Relaxed crystal structures

W2Se3S (P63/mmc), relaxed in r2SCAN:
{"group": "P6_3/mmc", "cell": {"a": 6.558, "c": 13.609}, "sites": [["W", "6h", 0.1699, 0.3398, 0.25], ["W", "2d", "2/3", "1/3", 0.25], ["S", "4f", "1/3", "2/3", 0.1369], ["Se", "12k", 0.8336, 0.6672, 0.1274]]}

W2Se3S (R3m), relaxed in r2SCAN:
{"group": "R3m", "cell": {"a": 6.56, "c": 20.489}, "sites": [["W", "9b", 0.1634, 0.8366, 0], ["W", "3a", 0, 0, 0.6665], ["S", "3a", 0, 0, 0.0751], ["S", "3a", 0, 0, 0.9249], ["Se", "9b", 0.4998, 0.5002, 0.0814], ["Se", "9b", 0.4995, 0.5005, 0.9185]]}

W2TeSe3 (R3m), relaxed in r2SCAN:
{"group": "R3m", "cell": {"a": 6.745, "c": 21.29}, "sites": [["W", "9b", 0.1711, 0.8289, 0], ["W", "3a", 0, 0, 0.667], ["Te", "3a", 0, 0, 0.0862], ["Te", "3a", 0, 0, 0.9138], ["Se", "9b", 0.5004, 0.4996, 0.0776], ["Se", "9b", 0.5011, 0.4989, 0.9226]]}

Re2Se3S (P-1), relaxed in r2SCAN:
{"group": "P-1", "cell": {"a": 7.158, "b": 6.711, "c": 6.634, "alpha": 121.19, "beta": 87.78, "gamma": 106.69}, "sites": [["Re", "2i", 0.4918, 0.0605, 0.2462], ["Re", "2i", 0.5025, 0.5128, 0.2984], ["Se", "2i", 0.2257, 0.247, 0.3675], ["Se", "2i", 0.2847, 0.7726, 0.3859], ["Se", "2i", 0.7497, 0.281, 0.1186], ["S", "2i", 0.6628, 0.7494, 0.1141]]}

Mo2Se3S (R3m), relaxed in r2SCAN:
{"group": "R3m", "cell": {"a": 6.571, "c": 20.306}, "sites": [["Mo", "9b", 0.1634, 0.8366, 0], ["Mo", "3a", 0, 0, 0.6665], ["S", "3a", 0, 0, 0.0754], ["S", "3a", 0, 0, 0.9246], ["Se", "9b", 0.4999, 0.5001, 0.0817], ["Se", "9b", 0.4995, 0.5005, 0.9182]]}

W2Se3S (Cmce), relaxed in r2SCAN:
{"group": "Cmce", "cell": {"a": 6.554, "b": 11.356, "c": 13.621}, "sites": [["W", "8f", 0, 0.1679, 0.25], ["W", "8e", 0.25, 0.4146, 0.25], ["S", "8f", 0, 0.3332, 0.1396], ["Se", "8f", 0, 0.3329, 0.3751], ["Se", "16g", 0.2504, 0.0828, 0.1275]]}

W2Se3S (Cm), relaxed in r2SCAN:
{"group": "Cm", "cell": {"a": 11.359, "b": 6.556, "c": 7.095, "beta": 105.29}, "sites": [["W", "2a", 0.1679, 0, 0], ["W", "2a", 0.6677, 0, -0.0008], ["W", "4b", 0.4144, 0.25, -0.0002], ["S", "2a", 0.2969, 0, 0.7803], ["S", "2a", 0.8691, 0, 0.2191], ["Se", "2a", 0.3738, 0, 0.2489], ["Se", "2a", 0.7921, 0, 0.7507], ["Se", "4b", 0.1228, 0.2498, 0.2434], ["Se", "4b", 0.0424, 0.2499, 0.756]]}
